Relaxed crystal structures

Fe4Rh3Pd (Im-3m), relaxed in r2SCAN:
{"group": "Im-3m", "cell": {"a": 6.012}, "sites": [["Pd", "2a", 0, 0, 0], ["Rh", "6b", 0, 0.5, 0.5], ["Fe", "8c", 0.25, 0.25, 0.25]]}

Fe4Rh3Pt (I4/mmm), relaxed in r2SCAN:
{"group": "I4/mmm", "cell": {"a": 6.124, "c": 5.748}, "sites": [["Fe", "8f", 0.25, 0.25, 0.25], ["Rh", "2a", 0, 0, 0], ["Rh", "4c", 0, 0.5, 0], ["Pt", "2b", 0, 0, 0.5]]}

Fe3CoRh4 (Im-3m), relaxed in r2SCAN:
{"group": "Im-3m", "cell": {"a": 5.972}, "sites": [["Co", "2a", 0, 0, 0], ["Fe", "6b", 0, 0.5, 0.5], ["Rh", "8c", 0.25, 0.25, 0.25]]}

Fe4Pd (I4/mmm), relaxed in r2SCAN:
{"group": "I4/mmm", "cell": {"a": 2.876, "c": 15.255}, "sites": [["Pd", "2a", 0, 0, 0], ["Fe", "4e", 0, 0, 0.3908], ["Fe", "4e", 0, 0, 0.2029]]}

Fe4Rh3Pd (P4/nmm), relaxed in r2SCAN:
{"group": "P4/nmm", "origin": 2, "cell": {"a": 2.971, "c": 24.444}, "sites": [["Pd", "2c", 0.25, 0.25, 0.0389], ["Fe", "2c", 0.25, 0.25, 0.9011], ["Rh", "2c", 0.25, 0.25, 0.162], ["Fe", "2c", 0.25, 0.25, 0.7762], ["Rh", "2c", 0.25, 0.25, 0.2856], ["Fe", "2c", 0.25, 0.25, 0.6519], ["Rh", "2c", 0.25, 0.25, 0.4087], ["Fe", "2c", 0.25, 0.25, 0.5282]]}

Fe4Rh3Pd (P4/mmm), relaxed in r2SCAN:
{"group": "P4/mmm", "cell": {"a": 3.009, "c": 11.954}, "sites": [["Pd", "1a", 0, 0, 0], ["Rh", "1b", 0, 0, 0.5], ["Rh", "2g", 0, 0, 0.2506], ["Fe", "2h", 0.5, 0.5, 0.1286], ["Fe", "2h", 0.5, 0.5, 0.376]]}
